Relaxed point defects in Ba2SnZrO6 (P4/mmm)

Each is one defect in a periodic cell, named by the atoms that it adds and removes. Nearby atoms may have rearranged, and its site needn't be the most stable one. Unless it was free, the lattice is the bulk crystal's, which may come from another functional.

Zr in place of one O atom (Ba20O59Sn10Zr11, charge +5, atomic moments summing to 0.7 μB), loosely relaxed in r2SCAN:
100
Lattice="-4.1761 -8.3522 0 -8.3522 4.1761 0 4.1761 0 -16.6229" pbc="T T T"
O -1.951 -6.256 -16.576
O -2.122 2.268 -16.575
Sn -6.048 -1.897 -14.894
Sn 2.024 -2.099 -14.675
O -6.298 0.038 -14.741
Sn -2.119 -6.274 -14.555
O -4.21 -6.182 -14.577
Sn -2.051 -2.066 -14.601
O -0.011 -2.057 -14.607
O -2.101 0.008 -14.612
O 2.041 -0.007 -14.564
O -4.217 2.065 -14.564
O -2.006 -4.192 -14.543
O -4.118 -2.118 -14.539
Sn -2.106 2.077 -14.547
O 0.115 -6.347 -14.124
O -6.344 -4.068 -14.099
Zr -7.055 -2.862 -12.597
O 1.952 -2.283 -12.556
O -2.181 -6.35 -12.521
Ba -3.938 -4.258 -12.521
Ba -0.12 -3.946 -12.515
O -2.099 -2.045 -12.522
Ba -4.092 0.002 -12.511
Ba -0.088 0.006 -12.529
O -2.15 1.972 -12.516
Ba -4.778 3.607 -12.468
O -6.29 -3.961 -11.033
O -8.124 -2.116 -11.02
O -4.215 -2.102 -10.451
Zr -2.124 -6.273 -10.415
O -4.159 -6.171 -10.391
O -2 -4.181 -10.435
O -0.025 -2.056 -10.385
O -6.294 -0.055 -10.358
O 2.073 -0.029 -10.383
O -2.098 0.052 -10.369
O -4.211 2.086 -10.392
Zr -2.105 2.076 -10.417
Zr -2.079 -2.075 -10.348
Zr -6.344 2.038 -10.24
Zr -6.15 -2 -10.045
O -1.911 -6.259 -8.378
O -6.279 -6.065 -8.374
O -2.115 -2.078 -8.321
O -6.3 2.063 -8.275
Ba -8.425 -4.24 -8.158
Ba -4.092 -4.221 -8.169
O -6.37 -2.267 -8.201
Ba -0.004 0.027 -8.234
Ba -4.09 0.097 -8.156
Ba -0.071 -4.116 -8.138
O -4.156 -6.259 -6.312
O -2.1 -4.16 -6.265
O -6.257 0.002 -6.267
O -2.075 0.033 -6.286
O -4.167 2.108 -6.253
Zr -2.059 -6.264 -6.188
Zr -6.242 -6.218 -6.169
O -10.436 -4.174 -6.238
O -8.339 -2.071 -6.175
Zr -2.1 -2.059 -6.167
O -0.004 -2.082 -6.214
O -4.181 -2.048 -6.242
O -6.226 -4.154 -6.125
Zr -6.257 -2.07 -6.058
Zr -6.271 2.084 -6.125
O -6.259 -6.274 -4.114
O -2.097 -6.215 -4.148
Ba -8.334 -4.174 -4.076
Ba -4.165 -4.166 -4.08
O -2.096 -2.08 -4.108
Ba -8.36 0.03 -4.07
Ba -4.154 0.032 -4.052
Ba 0 0.014 -4.094
O -6.227 2.055 -4.089
O -6.257 -2.021 -4.049
O -10.418 -4.161 -2.164
Sn -6.236 -6.259 -2.063
O -4.164 -6.242 -2.098
O -6.272 -4.17 -2.061
Sn -10.432 -2.078 -2.133
O -8.354 -2.053 -2.05
O -4.181 -2.082 -2.054
Sn -2.094 -2.075 -2.076
O -2.076 0.019 -2.064
O -8.341 2.115 -2.064
O -2.074 -4.174 -2.015
Sn -6.267 -2.059 -2.032
O -6.243 0.048 -1.988
Sn -6.244 2.134 -2.048
O -4.148 2.105 -1.997
Ba -8.28 -4.213 -0.084
Ba -4.228 -4.124 -0.111
O -10.524 -2.318 -0.108
Ba -0.042 -0.016 -0.065
Ba -8.255 0.123 -0.121
O -6.285 -2.111 0.001
O -2.09 -2.031 -0.047
Ba -4.17 0.029 -0.037

Zr in place of one Ba atom (Ba19O60Sn10Zr11, charge +2), loosely relaxed in r2SCAN:
100
Lattice="-4.1761 -8.3522 0 -8.3522 4.1761 0 4.1761 0 -16.6229" pbc="T T T"
O -1.963 -6.239 -16.603
O -2.105 -2.151 -16.618
O -6.389 -2.122 -16.602
Ba -0.01 -0.023 -16.619
Ba -4.179 4.117 -16.602
Sn -2.09 -6.319 -14.564
O -6.202 -4.208 -14.553
Sn -6.268 -2.138 -14.567
Sn -2.086 -2.102 -14.575
O -0.002 -2.099 -14.574
Sn 2.106 -2.093 -14.571
O -2.081 -0.019 -14.598
O 2.018 -0.032 -14.618
O -4.183 1.998 -14.624
Sn -2.108 2.085 -14.568
O -4.153 -6.265 -14.528
O -2.039 -4.229 -14.491
O -4.19 -2.113 -14.524
O -6.339 -0.067 -14.54
O -0.004 -6.574 -14.182
Ba -4.207 -4.176 -12.586
Ba -4.162 0.036 -12.581
Ba -0.006 0.004 -12.599
O -1.929 -6.431 -12.493
Ba 0.012 -4.024 -12.541
O -6.428 -2.226 -12.495
O -2.087 -2.068 -12.518
O -6.277 2.015 -12.532
O -2.069 1.977 -12.534
Zr -8.347 -3.359 -12.161
O -6.816 -4.136 -10.763
O -1.554 -8.299 -10.725
O -8.353 -1.976 -10.698
O -4.19 -6.21 -10.468
O -4.192 -2.208 -10.453
Zr -6.19 2.148 -10.466
Zr -2.178 2.107 -10.475
Zr -2.18 -6.181 -10.359
O -2.02 -4.178 -10.419
Zr -6.184 -2.005 -10.355
Zr -2.053 -2.041 -10.416
O 0.044 -1.975 -10.433
O -6.293 -0.003 -10.388
O -2.08 0.014 -10.377
O -4.179 1.831 -10.344
O -2.055 -6.359 -8.358
O -6.234 -6.111 -8.369
O -6.305 -2.211 -8.354
O -6.288 2.231 -8.361
Ba -8.363 -4.18 -8.261
Ba 0.011 -4.107 -8.287
O -2.086 -2.09 -8.333
Ba -4.149 0.04 -8.269
Ba -0.046 0.015 -8.257
Ba -4.142 -4.152 -8.209
O -4.166 -6.252 -6.257
O -2.1 -4.174 -6.282
O -8.35 -2.067 -6.255
O -6.259 0.012 -6.338
O -2.07 0.015 -6.303
O -4.169 2.095 -6.28
Zr -2.075 -6.268 -6.176
Zr -6.256 -6.236 -6.206
O -10.443 -4.168 -6.176
O -6.248 -4.158 -6.181
Zr -6.274 -2.072 -6.177
O -4.183 -2.077 -6.246
Zr -2.093 -2.08 -6.196
O -0.002 -2.093 -6.246
Zr -6.262 2.108 -6.217
O -6.278 -6.295 -4.123
Ba -8.35 -4.187 -4.072
Ba -4.181 -4.178 -4.079
O -10.42 -2.069 -4.112
O -2.091 -2.08 -4.112
O -6.29 -2.044 -4.109
Ba -8.356 0.011 -4.073
Ba -4.172 0.01 -4.078
Ba 0.004 -0.002 -4.078
O -6.242 2.049 -4.117
Sn -6.249 -6.274 -2.056
O -4.175 -6.27 -2.122
O -10.437 -4.186 -2.085
O -6.264 -4.184 -2.097
O -2.087 -4.187 -2.067
Sn -10.452 -2.099 -2.05
Sn -6.278 -2.096 -2.051
O -4.185 -2.101 -2.068
Sn -2.089 -2.095 -2.051
O -8.35 2.084 -2.066
Sn -6.259 2.077 -2.053
O -8.369 -2.104 -2.028
O -6.274 -0.011 -2.045
O -2.089 -0.009 -2.043
O -4.159 2.079 -2.037
Ba -8.352 -4.21 -0.01
Ba -4.169 -4.142 -0.03
O -2.098 -2.138 -0.003
Ba -8.357 -0.008 -0.007
O -6.24 2.094 0

Sn in place of one O atom (Ba20O59Sn11Zr10, charge +2), loosely relaxed in r2SCAN:
100
Lattice="-4.1761 -8.3522 0 -8.3522 4.1761 0 4.1761 0 -16.6229" pbc="T T T"
O -2.024 -6.274 -16.594
Ba -8.311 -4.101 -16.612
O -2.059 2.243 -16.592
O -6.175 0.275 -15.218
Sn -5.849 -1.617 -15.034
O -3.957 -2.015 -14.707
Sn 2.09 -1.994 -14.655
O 0.04 -2.098 -14.569
Sn -1.972 -2.039 -14.602
O -2.013 0.054 -14.58
Sn -2.102 -6.253 -14.515
O -4.175 -6.195 -14.516
O -2.068 -4.156 -14.55
O -4.177 2.112 -14.539
Sn -2.091 2.113 -14.501
O -0.042 -6.245 -14.443
O 2.045 0.028 -14.417
O -6.293 -4.182 -14.299
Sn -6.932 -2.629 -13.054
O -6.345 1.874 -12.566
Ba -4.053 -4.29 -12.46
Ba -0.166 -4.017 -12.454
O -2.065 -2.073 -12.522
Ba -0.056 0 -12.472
O -2.096 -6.267 -12.447
Ba -4.087 -0.014 -12.444
O -2.152 1.998 -12.444
Ba -4.566 3.696 -12.285
O -4.284 -2.151 -10.615
O -6.379 -0.13 -10.537
O -4.215 -6.322 -10.392
Zr -2.112 -6.332 -10.356
O -2.144 -4.222 -10.385
O -0.09 -2.167 -10.37
Zr -2.181 -2.116 -10.362
O 1.99 -0.12 -10.391
O -2.158 -0.049 -10.364
O -4.263 1.95 -10.354
O -6.335 -4.228 -10.332
Zr -6.387 1.931 -10.308
Zr -2.105 2.048 -10.343
O -8.399 -2.177 -10.212
Zr -6.328 -2.167 -10.173
O -2.177 -6.308 -8.289
O -2.215 -2.108 -8.305
Ba -0.039 -0.032 -8.26
O -6.321 1.964 -8.295
O -2.101 2.05 -8.278
Ba -8.413 -4.256 -8.224
Ba -4.183 -4.245 -8.224
Ba -0.091 -4.206 -8.217
O -6.16 -2.066 -8.229
Ba -4.165 0.005 -8.202
O -2.097 -4.185 -6.255
O -8.359 -2.115 -6.267
Zr -6.271 -6.267 -6.167
O -4.188 -6.275 -6.187
Zr -2.098 -6.283 -6.2
O -10.454 -4.196 -6.23
O -6.278 -4.179 -6.231
Zr -2.111 -2.095 -6.167
O -0.022 -2.093 -6.241
O -6.299 -0.014 -6.175
O -2.104 -0.009 -6.2
Zr -6.288 2.066 -6.161
O -4.196 2.07 -6.237
Zr -6.273 -2.095 -6.121
O -4.188 -2.093 -6.131
O -6.281 -6.2 -4.101
Ba -8.33 -4.167 -4.093
Ba -4.164 -4.159 -4.092
O -6.292 -2.086 -4.079
O -2.036 -2.118 -4.095
O -10.397 -2.011 -4.132
Ba -8.34 0.04 -4.095
Ba -4.159 0.025 -4.083
Ba 0.003 0.02 -4.094
O -6.247 2.095 -4.108
O -10.391 -4.125 -2.177
O -2.063 0.06 -2.187
Sn -6.227 -6.237 -2.058
O -4.14 -6.206 -2.088
O -4.151 -2.07 -2.123
Sn -10.393 -2.032 -2.13
Sn -6.231 -2.046 -2.057
Sn -2.066 -2.025 -2.056
O -6.191 0.072 -2.074
O -8.303 2.152 -2.062
Sn -6.21 2.177 -2.071
O -6.263 -4.149 -2.042
O -2.039 -4.122 -1.969
O -8.307 -2.005 -2.043
O -4.14 2.142 -2.029
Ba -8.104 0.223 -0.169
Ba -4.242 -4.109 -0.094
O -10.424 -2.303 -0.149
O -2.079 -1.705 -0.061
Ba -8.269 -4.19 -0.03
O -6.138 -2.031 -0.034
Ba -4.141 0.084 -0.03

Sn in place of one O atom (Ba20O59Sn11Zr10, charge +4), loosely relaxed in r2SCAN:
100
Lattice="-4.1761 -8.3522 0 -8.3522 4.1761 0 4.1761 0 -16.6229" pbc="T T T"
O -1.937 -6.252 -16.585
O -2.082 -2.115 -16.62
O -2.113 2.258 -16.584
Sn -6.125 -1.987 -14.912
O -6.266 -0.02 -14.657
Sn -2.084 -6.282 -14.556
O -4.19 -6.199 -14.594
O -4.158 -2.102 -14.603
Sn -2.072 -2.07 -14.594
O -0.01 -2.082 -14.587
Sn 2.037 -2.127 -14.644
O -2.093 0.007 -14.613
O 2.051 -0.022 -14.58
O -4.206 2.055 -14.572
Sn -2.094 2.091 -14.555
O -2.024 -4.189 -14.545
O 0.134 -6.338 -14.188
O -6.327 -4.037 -14.182
O -2.167 -6.335 -12.53
Ba -3.975 -4.268 -12.52
Ba -0.116 -3.965 -12.512
Sn -6.868 -2.644 -12.501
O 1.997 -2.241 -12.541
O -2.132 -2.051 -12.525
Ba -4.115 0.005 -12.524
Ba -0.062 0.007 -12.53
O -2.118 1.998 -12.529
Ba -4.643 3.703 -12.505
O -6.33 -4.015 -10.89
O -8.194 -2.157 -10.875
Zr -2.076 -6.275 -10.432
O -4.147 -6.185 -10.399
O -2.007 -4.174 -10.436
O -4.198 -2.099 -10.363
Zr -2.074 -2.063 -10.358
O -0.015 -2.061 -10.409
O 2.079 -0.025 -10.401
O -2.086 0.052 -10.377
O -4.2 2.072 -10.408
Zr -2.09 2.104 -10.431
O -6.295 -0.048 -10.305
Zr -6.317 2.053 -10.289
Zr -6.15 -2.004 -10.007
O -1.916 -6.257 -8.376
O -6.268 -6.076 -8.37
O -2.078 -2.078 -8.318
Ba 0.004 0.027 -8.265
O -6.289 2.083 -8.291
Ba -8.406 -4.235 -8.206
Ba -4.08 -4.22 -8.197
Ba -0.05 -4.107 -8.166
O -6.373 -2.271 -8.16
Ba -4.077 0.102 -8.181
O -4.148 -6.259 -6.307
O -2.093 -4.159 -6.265
O -6.242 0.003 -6.262
O -2.064 0.032 -6.287
O -4.157 2.113 -6.262
Zr -2.047 -6.264 -6.207
Zr -6.233 -6.221 -6.181
O -10.424 -4.172 -6.245
O -8.331 -2.068 -6.161
Zr -2.088 -2.057 -6.178
O 0.009 -2.087 -6.208
O -4.169 -2.049 -6.237
Zr -6.259 2.086 -6.15
O -6.216 -4.158 -6.1
Zr -6.248 -2.071 -6.055
O -2.08 -6.229 -4.161
O -6.272 -6.293 -4.118
Ba -8.329 -4.181 -4.083
Ba -4.155 -4.17 -4.088
O -2.087 -2.068 -4.111
Ba -8.351 0.031 -4.079
Ba -4.148 0.031 -4.056
Ba 0.008 0.008 -4.107
O -6.217 2.055 -4.097
O -6.251 -2.02 -4.04
O -10.41 -4.17 -2.164
Sn -10.427 -2.085 -2.155
Sn -6.23 -6.266 -2.068
O -4.167 -6.25 -2.146
O -6.264 -4.174 -2.062
O -2.069 -4.177 -2.055
O -4.173 -2.088 -2.054
Sn -2.088 -2.085 -2.073
O -8.337 2.107 -2.066
Sn -6.239 2.125 -2.052
O -8.349 -2.063 -2.037
Sn -6.259 -2.064 -2.027
O -6.243 0.042 -1.985
O -2.073 0.005 -2.043
O -4.142 2.094 -1.995
O -10.593 -2.26 -0.154
Ba -8.271 -4.219 -0.077
Ba -4.211 -4.13 -0.097
Ba -0.045 -0.039 -0.065
Ba -8.269 0.097 -0.091
O -2.087 -2.093 -0.032
Ba -4.163 0.015 -0.02

Sn in place of one O atom (Ba20O59Sn11Zr10, charge +6), loosely relaxed in r2SCAN:
100
Lattice="-4.1761 -8.3522 0 -8.3522 4.1761 0 4.1761 0 -16.6229" pbc="T T T"
O -1.922 -6.256 -16.567
O -2.183 -2.118 -16.604
O -2.12 2.279 -16.568
Sn -6.066 -1.934 -14.941
O -0.018 -2.096 -14.653
Sn 2.014 -2.134 -14.691
Sn -2.202 -6.284 -14.579
O -4.241 -6.198 -14.567
Sn -2.068 -2.083 -14.592
O -6.191 -0.006 -14.563
O -2.104 -0.009 -14.599
O 2.039 -0.01 -14.628
Sn -2.121 2.037 -14.562
O -4.213 2.111 -14.587
O -2.017 -4.217 -14.547
O -4.169 -2.084 -14.403
O -6.179 -3.946 -14.104
O 0.388 -6.235 -14.033
O -2.097 -6.379 -12.56
O 1.919 -2.212 -12.576
Ba -3.892 -4.265 -12.508
Ba -0.08 -3.974 -12.513
Sn -6.984 -2.982 -12.519
O -2.064 -2.056 -12.531
Ba -4.091 0.025 -12.514
Ba -0.095 -0.017 -12.531
O -2.174 2.048 -12.541
Ba -4.838 3.644 -12.522
O -6.186 -3.957 -10.957
O -8.029 -2.114 -11.019
O -4.185 -2.071 -10.527
Zr -2.133 -6.28 -10.412
O -4.141 -6.188 -10.429
O -1.97 -4.189 -10.448
Zr -2.061 -2.084 -10.35
O -0.013 -2.042 -10.38
O -6.248 -0.015 -10.429
O 2.091 -0.02 -10.392
O -2.082 0.058 -10.408
O -4.199 2.125 -10.42
Zr -2.109 2.069 -10.418
Zr -6.331 2.059 -10.229
Zr -6.094 -1.936 -10.032
O -1.906 -6.26 -8.393
O -6.267 -6.073 -8.386
O -2.127 -2.077 -8.327
O -6.282 2.055 -8.269
Ba -8.39 -4.217 -8.156
Ba -4.105 -4.209 -8.166
O -6.329 -2.213 -8.185
Ba -0.007 0.019 -8.221
Ba -0.056 -4.121 -8.129
Ba -4.085 0.095 -8.129
O -4.15 -6.252 -6.32
O -10.43 -4.176 -6.254
O -2.094 -4.16 -6.272
O -2.069 0.035 -6.291
O -4.16 2.112 -6.26
Zr -2.053 -6.269 -6.194
Zr -6.236 -6.218 -6.163
O -8.334 -2.071 -6.183
O -4.175 -2.051 -6.223
Zr -2.1 -2.059 -6.164
O -0.002 -2.084 -6.218
O -6.249 0.006 -6.239
O -6.227 -4.154 -6.138
Zr -6.266 2.085 -6.119
Zr -6.253 -2.066 -6.05
O -2.095 -6.237 -4.16
O -6.268 -6.283 -4.113
Ba -8.334 -4.178 -4.08
Ba -4.168 -4.17 -4.082
O -2.102 -2.071 -4.107
Ba -8.358 0.025 -4.072
Ba 0 0.007 -4.103
O -6.222 2.06 -4.082
O -6.255 -2.035 -4.036
Ba -4.159 0.026 -4.047
Sn -10.438 -2.085 -2.155
Sn -6.237 -6.27 -2.067
O -4.174 -6.258 -2.117
O -10.416 -4.17 -2.15
O -2.083 -4.184 -2.05
Sn -2.101 -2.093 -2.082
O -8.343 2.106 -2.063
O -6.272 -4.179 -2.044
O -8.362 -2.064 -2.048
Sn -6.28 -2.068 -2.024
O -4.194 -2.089 -2.021
O -6.251 0.042 -1.973
O -2.088 0.001 -2.034
Sn -6.244 2.127 -2.05
O -4.146 2.097 -1.979
Ba -8.291 -4.222 -0.11
Ba -4.24 -4.132 -0.121
O -10.572 -2.283 -0.139
O -2.082 -2.137 -0.05
Ba -4.185 -0.002 -0.053
Ba -0.061 -0.044 -0.11
Ba -8.264 0.115 -0.13

Sn in place of one O atom (Ba20O59Sn11Zr10, charge -2), loosely relaxed in r2SCAN:
100
Lattice="-4.1761 -8.3522 0 -8.3522 4.1761 0 4.1761 0 -16.6229" pbc="T T T"
O -2.086 -2.108 -16.581
Ba 0.01 0.012 -16.615
Sn -6.263 -2.093 -14.701
O -4.185 -6.276 -14.612
Sn -2.1 -6.273 -14.59
O -0.029 -6.271 -14.634
O -6.26 -4.203 -14.614
O -2.083 -4.179 -14.581
O -4.151 -2.092 -14.609
Sn -2.078 -2.083 -14.561
O 0.004 -2.081 -14.626
Sn 2.081 -2.078 -14.591
O -6.263 0.027 -14.629
O -2.087 -0.007 -14.626
O 2.076 0.001 -14.611
O -4.172 2.088 -14.584
Sn -2.085 2.074 -14.589
O -6.286 -2.063 -12.767
O -2.198 -6.282 -12.553
Ba -8.38 -4.203 -12.602
Ba -4.146 -4.211 -12.598
Ba -0.016 -4.161 -12.596
O 2.072 -1.989 -12.551
Ba -4.161 0.029 -12.596
O -2.07 1.954 -12.553
O -1.953 -2.068 -12.539
Ba 0.006 -0.001 -12.523
O -6.247 -4.22 -10.832
O -8.387 -2.112 -10.804
Zr -6.257 -2.101 -10.797
O -4.135 -2.086 -10.828
O -6.274 0.032 -10.793
Zr -2.029 -6.286 -10.45
Zr -2.067 2.139 -10.454
O -4.156 -6.281 -10.379
O -2.083 -4.179 -10.399
Zr -2.143 -2.069 -10.444
O -0.018 -2.075 -10.37
O -2.079 0.017 -10.373
O 2.072 -0.022 -10.381
Zr -6.286 2.03 -10.447
O -4.175 2.091 -10.398
O -1.905 -6.298 -8.315
O -6.232 -6.091 -8.318
Ba -8.489 -4.316 -8.317
Ba -4.034 -4.32 -8.314
Ba -0.136 -4.035 -8.313
Sn -6.264 -2.086 -8.306
O -2.269 -2.054 -8.312
Ba 0 -0.001 -8.314
Ba -4.039 0.141 -8.309
O -6.294 1.915 -8.309
O -4.157 -6.276 -6.257
O -10.449 -4.191 -6.253
Zr -2.032 -6.283 -6.183
Zr -6.242 -6.205 -6.179
O -2.091 -4.172 -6.227
Zr -2.146 -2.065 -6.177
O -0.02 -2.07 -6.247
O -2.072 0.023 -6.245
Zr -6.285 2.038 -6.173
O -4.177 2.087 -6.228
O -6.253 -4.208 -5.832
O -8.392 -2.09 -5.802
Zr -6.27 -2.074 -5.833
O -4.141 -2.064 -5.822
O -6.281 0.045 -5.797
O -6.248 -6.364 -4.076
O -2.221 -6.282 -4.088
O -1.979 -2.069 -4.074
Ba -0.005 0.002 -4.103
O -6.283 2.221 -4.074
Ba -8.368 -4.204 -4.031
Ba -4.161 -4.192 -4.032
Ba -8.381 0.036 -4.028
Ba -4.15 0.028 -4.025
O -6.246 -2.11 -3.862
Sn -10.452 -2.091 -2.067
Sn -6.259 -6.273 -2.037
O -4.182 -6.27 -2.002
O -10.444 -4.168 -2.003
O -6.266 -4.203 -2.001
O -2.094 -4.173 -2.047
O -8.379 -2.085 -2.019
O -4.15 -2.082 -1.994
Sn -2.08 -2.078 -2.037
O -6.271 0.027 -2.012
O -2.079 0 -2.017
O -8.347 2.1 -2.014
Sn -6.27 2.103 -2.038
O -4.182 2.089 -2.044
Sn -6.268 -2.085 -1.928
O -6.303 -6.27 -0.001
Ba -8.352 -4.203 -0.003
Ba -4.177 -4.176 -0.001
O -10.444 -2.07 -0.048
O -2.053 -2.081 -0.004
Ba -8.355 0.027 -0.003
Ba -0.013 -0.012 -0.013
O -6.265 2.088 -0.002

Sn in place of one O atom (Ba20O59Sn11Zr10, charge -4), loosely relaxed in r2SCAN:
100
Lattice="-4.1761 -8.3522 0 -8.3522 4.1761 0 4.1761 0 -16.6229" pbc="T T T"
O -2.079 -2.121 -16.564
Ba 0.012 0.014 -16.608
Sn -6.264 -2.089 -14.702
O -4.187 -6.272 -14.601
Sn -2.102 -6.27 -14.578
O -0.028 -6.265 -14.637
O -6.263 -4.194 -14.604
O -4.156 -2.094 -14.597
O 0.011 -2.082 -14.611
Sn 2.083 -2.076 -14.576
O -6.261 0.023 -14.611
O -2.083 -0.012 -14.606
O 2.08 0.008 -14.607
O -4.176 2.089 -14.561
Sn -2.086 2.074 -14.574
O -2.086 -4.179 -14.546
Sn -2.074 -2.086 -14.537
O -6.309 -2.067 -12.768
Ba -8.371 -4.193 -12.611
Ba -4.154 -4.21 -12.608
Ba -0.009 -4.168 -12.605
Ba -4.16 0.024 -12.607
O -2.237 -6.286 -12.515
O -1.918 -2.058 -12.497
O 2.065 -1.934 -12.513
Ba 0.008 0.002 -12.524
O -2.071 1.933 -12.511
O -6.243 -4.225 -10.837
O -8.395 -2.11 -10.823
Zr -6.248 -2.1 -10.8
O -4.126 -2.086 -10.85
O -6.266 0.046 -10.828
Zr -2.027 -6.286 -10.446
O -2.086 -4.177 -10.391
Zr -2.138 -2.072 -10.433
Zr -6.281 2.031 -10.444
O -4.174 2.093 -10.39
Zr -2.066 2.137 -10.443
O -4.16 -6.284 -10.341
O -0.015 -2.075 -10.332
O -2.076 0.015 -10.336
O 2.069 -0.016 -10.342
O -1.889 -6.283 -8.314
O -6.246 -6.071 -8.314
Ba -8.477 -4.305 -8.319
Ba -4.051 -4.305 -8.316
Ba -0.125 -4.045 -8.312
Sn -6.268 -2.081 -8.325
O -2.288 -2.067 -8.311
Ba 0.002 0 -8.313
Ba -4.051 0.131 -8.308
O -6.28 1.898 -8.313
O -4.161 -6.278 -6.295
O -10.454 -4.192 -6.287
O -0.017 -2.069 -6.285
O -2.073 0.016 -6.285
Zr -2.034 -6.283 -6.193
Zr -6.245 -6.21 -6.183
O -2.087 -4.175 -6.236
Zr -2.146 -2.068 -6.181
Zr -6.284 2.035 -6.184
O -4.176 2.089 -6.237
O -6.254 -4.221 -5.797
O -8.401 -2.1 -5.782
Zr -6.272 -2.088 -5.827
O -4.132 -2.074 -5.799
O -6.279 0.048 -5.796
O -6.242 -6.418 -4.116
O -2.257 -6.287 -4.13
O -1.939 -2.065 -4.113
Ba -0.005 -0.003 -4.102
O -6.283 2.238 -4.114
Ba -8.371 -4.201 -4.022
Ba -4.163 -4.189 -4.02
Ba -8.368 0.029 -4.02
Ba -4.161 0.019 -4.016
O -6.242 -2.08 -3.858
Sn -6.261 -6.276 -2.053
O -2.09 -4.173 -2.077
Sn -10.455 -2.09 -2.09
Sn -2.077 -2.082 -2.05
Sn -6.27 2.104 -2.051
O -4.179 2.089 -2.065
O -4.189 -6.269 -2.015
O -10.448 -4.163 -2.028
O -6.268 -4.197 -2.028
O -8.376 -2.083 -2.023
O -4.153 -2.089 -1.998
O -6.267 0.021 -2.009
O -2.081 -0.007 -2.021
O -8.344 2.096 -2.024
Sn -6.268 -2.087 -1.924
O -10.451 -2.063 -0.062
O -6.311 -6.256 -0.004
Ba -8.355 -4.205 -0.002
Ba -4.177 -4.176 -0.001
O -2.046 -2.091 -0.002
Ba -8.353 0.031 -0.002
Ba -0.014 -0.011 -0.02
O -6.265 2.094 -0.001

Sn in place of one O atom (Ba20O59Sn11Zr10, charge +3, atomic moments summing to 0.9 μB), loosely relaxed in r2SCAN:
100
Lattice="-4.1761 -8.3522 0 -8.3522 4.1761 0 4.1761 0 -16.6229" pbc="T T T"
O -1.981 -6.257 -16.587
O -2.086 2.266 -16.586
Sn -5.948 -1.81 -15.04
O -6.206 0.12 -14.852
O -4.044 -2.061 -14.618
O 0.023 -2.076 -14.59
Sn -2.01 -2.047 -14.594
Sn 2.07 -2.036 -14.633
O -2.057 0.041 -14.608
O -4.184 2.122 -14.559
Sn -2.08 -6.253 -14.532
O -4.178 -6.187 -14.546
O -2.036 -4.168 -14.548
O 2.07 0.026 -14.508
Sn -2.086 2.12 -14.526
O 0.079 -6.262 -14.355
O -6.3 -4.063 -14.249
Sn -6.908 -2.602 -12.842
O -2.086 -6.292 -12.488
Ba -4.018 -4.273 -12.462
Ba -0.15 -3.977 -12.456
O 1.986 -2.239 -12.549
O -2.076 -2.052 -12.53
Ba -4.118 0.012 -12.483
Ba -0.056 0.012 -12.485
O -2.142 2.027 -12.491
Ba -4.606 3.701 -12.343
O -4.262 -2.111 -10.568
O -6.313 -4.165 -10.513
O -6.342 -0.095 -10.484
O -4.197 -6.28 -10.407
Zr -2.094 -6.302 -10.374
O -2.118 -4.193 -10.405
O -8.354 -2.148 -10.385
Zr -2.154 -2.08 -10.362
O -0.068 -2.13 -10.372
O 2.008 -0.079 -10.387
O -2.131 -0.007 -10.379
O -4.244 2.003 -10.374
Zr -2.103 2.084 -10.375
Zr -6.361 1.983 -10.295
Zr -6.277 -2.112 -10.115
O -2.088 -6.291 -8.32
O -6.285 -6.209 -8.313
O -2.188 -2.089 -8.313
Ba -0.031 -0.001 -8.269
O -6.307 2.006 -8.292
Ba -8.404 -4.233 -8.229
Ba -4.152 -4.232 -8.228
Ba -0.082 -4.171 -8.215
O -6.203 -2.121 -8.202
Ba -4.147 0.037 -8.205
O -2.098 -4.173 -6.275
Zr -6.263 -6.25 -6.181
O -4.179 -6.268 -6.24
Zr -2.084 -6.275 -6.216
O -10.445 -4.187 -6.228
O -6.257 -4.17 -6.178
O -8.35 -2.099 -6.239
Zr -2.109 -2.081 -6.18
O -0.015 -2.087 -6.233
O -6.285 -0.007 -6.205
O -2.1 0.007 -6.236
Zr -6.28 2.074 -6.163
O -4.185 2.088 -6.246
Zr -6.266 -2.083 -6.096
O -4.182 -2.076 -6.147
O -2.065 -6.184 -4.165
O -6.28 -6.25 -4.108
Ba -8.33 -4.179 -4.104
Ba -4.171 -4.163 -4.098
O -6.282 -2.054 -4.06
O -2.059 -2.109 -4.1
Ba -8.345 0.036 -4.096
Ba -4.16 0.023 -4.074
Ba -0.004 0.008 -4.113
O -6.239 2.055 -4.106
O -10.407 -4.155 -2.221
Sn -10.412 -2.065 -2.173
Sn -6.228 -6.253 -2.066
O -4.154 -6.233 -2.113
O -4.166 -2.077 -2.078
Sn -2.081 -2.063 -2.067
O -2.065 0.027 -2.092
O -8.324 2.125 -2.056
Sn -6.228 2.148 -2.067
O -6.26 -4.163 -2.047
O -2.062 -4.162 -1.98
Sn -6.252 -2.053 -2.043
O -8.332 -2.035 -2.048
O -6.218 0.057 -2.012
O -4.142 2.117 -2.007
O -10.479 -2.368 -0.194
Ba -8.254 -4.218 -0.062
Ba -4.219 -4.109 -0.084
Ba -8.189 0.181 -0.122
O -6.215 -2.08 -0.01
O -2.087 -1.943 -0.037
Ba -0.021 0.01 -0.035
Ba -4.148 0.052 -0.019
